Relaxed structures from a DFT study of one Mn atom on free-standing monolayer h-BN with a four-atom hole (one N and its three neighbours) whose 6 rim atoms each carry one H

They can include metastable forms and reference structures, such as a clean host or a free molecule. Learned potentials proposed many of the starting structures, and made any amorphous part.

A slab (B33H6MnN35, net moment 3 μB), relaxed in r2SCAN+rVV10:
75
Lattice="14.9964 0 0 -7.4982 12.9873 0 0 0 14" pbc="T T F"
H 1.841 0.435 5.054
H 7.974 11.258 5.432
N -4.851 12.942 5.416
N -6.161 10.786 5.659
B -4.935 11.531 5.663
B 3.788 0.745 5.812
N 3.747 2.188 5.991
N -3.72 10.839 6.013
N 5.02 0.029 6.05
B 4.997 2.917 6.13
B 8.755 9.409 6.074
B -2.479 11.573 6.095
B 6.256 0.757 6.21
H 13.748 1.281 6.199
N 6.251 2.2 6.212
B 2.505 2.925 6.15
N 2.503 4.372 6.172
N 5 4.363 6.2
B 3.752 5.091 6.193
N -4.994 8.691 6.212
B -3.74 9.405 6.174
N -1.243 10.855 6.248
N 7.497 0.035 6.343
N 1.245 2.27 6.32
B 7.497 2.922 6.347
B -0.001 2.96 6.342
N -0.001 4.395 6.337
N 7.497 4.367 6.345
B 1.254 5.097 6.27
B 6.248 5.089 6.287
N 1.251 6.536 6.295
N 3.751 6.533 6.253
N 6.25 6.536 6.323
N 8.745 6.536 6.349
B -0.001 7.252 6.335
B 2.5 7.253 6.298
B 4.998 7.255 6.323
B 7.498 7.269 6.333
B 9.997 7.254 6.343
N -2.497 8.692 6.294
N -0.001 8.693 6.335
N 7.499 8.724 6.325
B -1.247 9.413 6.293
B 0 11.579 6.339
N -1.248 2.272 6.367
B -1.256 5.097 6.405
B 8.746 5.089 6.397
N -3.753 6.533 6.419
N -1.253 6.536 6.376
B -2.502 7.253 6.371
N 2.495 8.692 6.37
N 4.993 8.693 6.44
B 1.246 9.413 6.375
N 1.241 10.855 6.423
B 8.74 0.756 6.478
H 1.245 1.286 6.53
N 8.743 2.201 6.481
B 12.488 2.925 6.538
N -2.505 4.372 6.507
N 9.994 4.364 6.487
B 11.243 5.091 6.487
B 3.739 9.408 6.481
N 9.975 0.029 6.627
B 9.997 2.917 6.562
B 6.241 9.413 6.569
N 3.719 10.839 6.64
B 2.48 11.573 6.572
N 11.247 2.189 6.701
B 11.209 0.744 6.867
N 6.165 10.794 6.963
B 4.935 11.533 6.975
H 7.018 11.259 7.237
N 4.853 12.939 7.243
H 13.152 0.416 7.638
Mn -5.255 12.114 8.946

A slab (B33H6MnN35, net moment 3 μB), relaxed in r2SCAN+rVV10:
75
Lattice="14.9964 0 0 -7.4982 12.9873 0 0 0 14" pbc="T T F"
H 1.256 1.374 5.055
H 13.698 1.274 5.435
N 1.245 2.313 5.416
N -1.276 2.256 5.662
B -0.018 2.946 5.663
B 2.5 2.906 5.81
N 3.729 2.15 5.988
N -0.01 4.344 6.011
N 2.496 4.331 6.046
B 3.747 0.706 6.148
B 4.985 2.868 6.127
B 12.487 2.875 6.074
B 1.246 5.052 6.091
B 6.245 0.702 6.189
N 6.239 2.147 6.197
N 4.992 4.312 6.208
N 12.489 4.315 6.21
B -1.262 5.044 6.172
B 3.744 5.038 6.205
N 1.242 6.482 6.242
H 7.944 11.265 6.203
N -2.5 12.967 6.169
N -0.004 12.967 6.249
B 8.743 0.699 6.32
N 8.747 2.143 6.321
N 11.266 2.13 6.325
B 7.493 2.865 6.284
B 10.005 2.857 6.331
N 7.491 4.308 6.341
N 9.994 4.304 6.347
B 6.241 5.03 6.343
B 11.241 5.029 6.34
N -1.258 6.478 6.289
N 3.74 6.473 6.337
B -0.009 7.199 6.287
B 2.491 7.196 6.332
N -0.009 8.638 6.328
B -1.257 9.359 6.329
N -3.732 10.787 6.335
N -1.251 10.801 6.29
B -4.974 11.504 6.342
B -2.497 11.523 6.267
B -0.006 11.524 6.293
N -4.948 12.929 6.319
B 8.741 5.028 6.394
N 11.241 6.469 6.415
B -2.507 7.193 6.366
N -2.503 8.632 6.371
N 2.484 8.633 6.416
B -3.752 9.35 6.401
B 1.238 9.358 6.368
N -6.194 10.769 6.369
N 1.238 10.8 6.364
N 2.487 12.964 6.437
H 1.698 0.434 6.529
N 6.238 6.47 6.477
N 8.737 6.472 6.484
B 4.986 7.189 6.473
B 9.991 7.19 6.484
N 9.993 8.63 6.504
B 8.738 9.351 6.537
B 2.48 11.52 6.476
B 11.233 0.696 6.567
B 7.486 7.198 6.559
N 4.974 8.623 6.622
B 3.725 9.347 6.566
N 3.709 10.786 6.635
N 7.48 8.644 6.699
B 6.209 9.333 6.864
B 4.917 11.493 6.972
N 4.892 12.927 6.961
H 13.22 0.445 7.237
N 6.094 10.718 7.242
H 6.896 11.179 7.639
Mn 0.337 2.352 8.945

A slab (B33H6MnN35, net moment 1 μB), relaxed in r2SCAN+rVV10:
75
Lattice="14.9964 0 0 -7.4982 12.9873 0 0 0 14" pbc="T T F"
H 1.276 1.373 5.055
H 13.716 1.275 5.429
N 1.263 2.313 5.414
N -1.259 2.257 5.655
B -0.001 2.946 5.659
B 2.518 2.906 5.809
N 3.747 2.15 5.989
N 0.007 4.345 6.006
N 2.514 4.331 6.045
B 3.764 0.706 6.15
B 5.003 2.868 6.127
B 12.504 2.876 6.069
B 1.263 5.053 6.089
B 6.263 0.703 6.19
N 6.257 2.147 6.196
N -2.49 4.316 6.205
N 5.01 4.312 6.208
B -1.245 5.045 6.167
B 3.762 5.038 6.204
N 1.26 6.482 6.242
H 7.962 11.265 6.201
N -2.482 12.968 6.171
N 0.014 12.968 6.249
B 8.761 0.7 6.319
N 8.764 2.143 6.319
N 11.283 2.131 6.321
B 7.51 2.866 6.283
B 10.022 2.858 6.328
N 7.509 4.308 6.34
N 10.012 4.304 6.343
B 6.258 5.031 6.342
B 11.259 5.03 6.337
N -1.241 6.478 6.287
N 3.758 6.474 6.337
B 0.008 7.199 6.286
B 2.508 7.196 6.333
N 0.008 8.639 6.329
B -1.24 9.359 6.33
N -3.714 10.788 6.336
N -1.234 10.802 6.291
B -4.957 11.505 6.343
B -2.479 11.524 6.268
B 0.012 11.525 6.294
N -4.931 12.93 6.323
B 8.759 5.029 6.392
N 11.259 6.47 6.412
B -2.49 7.193 6.365
N -2.486 8.633 6.371
N 2.501 8.633 6.418
B -3.734 9.35 6.401
B 1.256 9.359 6.37
N -6.176 10.77 6.368
N 1.255 10.801 6.365
N 2.505 12.964 6.436
H 1.715 0.435 6.533
N 6.256 6.47 6.476
N 8.755 6.473 6.482
B 5.003 7.19 6.473
B 10.009 7.19 6.482
N 10.011 8.63 6.504
B 8.756 9.352 6.536
B 2.498 11.52 6.476
B 11.251 0.697 6.565
B 7.503 7.199 6.558
N 4.992 8.623 6.622
B 3.742 9.348 6.567
N 3.727 10.787 6.635
N 7.498 8.644 6.698
B 6.227 9.334 6.864
B 4.935 11.494 6.972
N 4.91 12.928 6.96
H 13.238 0.447 7.234
N 6.112 10.719 7.241
H 6.914 11.18 7.637
Mn 0.352 2.383 8.945

A slab (B33H6N35), relaxed in r2SCAN+rVV10:
74
Lattice="14.9964 0 0 -7.4982 12.9873 0 0 0 14" pbc="T T F"
H 1.267 1.374 5.736
H 13.717 1.272 6.128
N 1.259 2.306 6.116
N -1.256 2.249 6.374
B 0 2.942 6.37
B 2.516 2.904 6.485
N 3.748 2.149 6.652
N 0.007 4.344 6.694
N 2.514 4.33 6.711
B 3.767 0.707 6.814
B 6.264 0.703 6.844
N 6.258 2.148 6.847
B 5.004 2.869 6.778
B 12.506 2.874 6.762
B -1.243 5.043 6.845
B 1.262 5.051 6.759
H 7.964 11.264 6.82
N -2.481 12.968 6.829
B 7.51 2.866 6.932
N -2.49 4.315 6.886
N 5.01 4.313 6.851
B 3.761 5.038 6.851
N -1.241 6.479 6.949
N 1.26 6.483 6.896
B 0.009 7.199 6.941
N -1.233 10.802 6.942
B -2.478 11.524 6.922
B 0.012 11.525 6.945
N 0.014 12.968 6.903
B 8.76 0.7 6.978
N 8.764 2.144 6.977
N 11.281 2.131 7.001
B 10.021 2.858 6.993
N 7.509 4.309 6.981
N 10.011 4.304 7.001
B 6.259 5.031 6.977
B 8.759 5.029 7.035
B 11.26 5.03 6.999
N 3.758 6.475 6.973
B -2.489 7.193 7.019
B 2.508 7.196 6.974
N -2.485 8.633 7.019
N 0.008 8.639 6.976
B -3.733 9.35 7.046
B -1.239 9.359 6.979
B 1.256 9.359 7.014
N -6.175 10.771 7.001
N -3.713 10.788 6.987
N 1.255 10.801 7.013
B -4.955 11.506 6.994
N -4.927 12.93 6.994
N 6.256 6.472 7.103
N 8.755 6.473 7.117
N 11.259 6.47 7.064
B 5.004 7.191 7.101
B 10.009 7.19 7.122
N 2.502 8.634 7.055
N 10.011 8.631 7.14
B 2.496 11.52 7.129
N 2.503 12.964 7.099
H 1.718 0.439 7.184
B 11.247 0.697 7.238
B 7.504 7.199 7.184
N 4.992 8.624 7.249
B 3.742 9.348 7.202
B 8.757 9.352 7.165
N 7.498 8.645 7.32
N 3.727 10.787 7.282
B 6.227 9.333 7.489
B 4.934 11.491 7.622
N 4.904 12.925 7.634
H 13.234 0.446 7.892
N 6.114 10.717 7.873
H 6.922 11.171 8.264
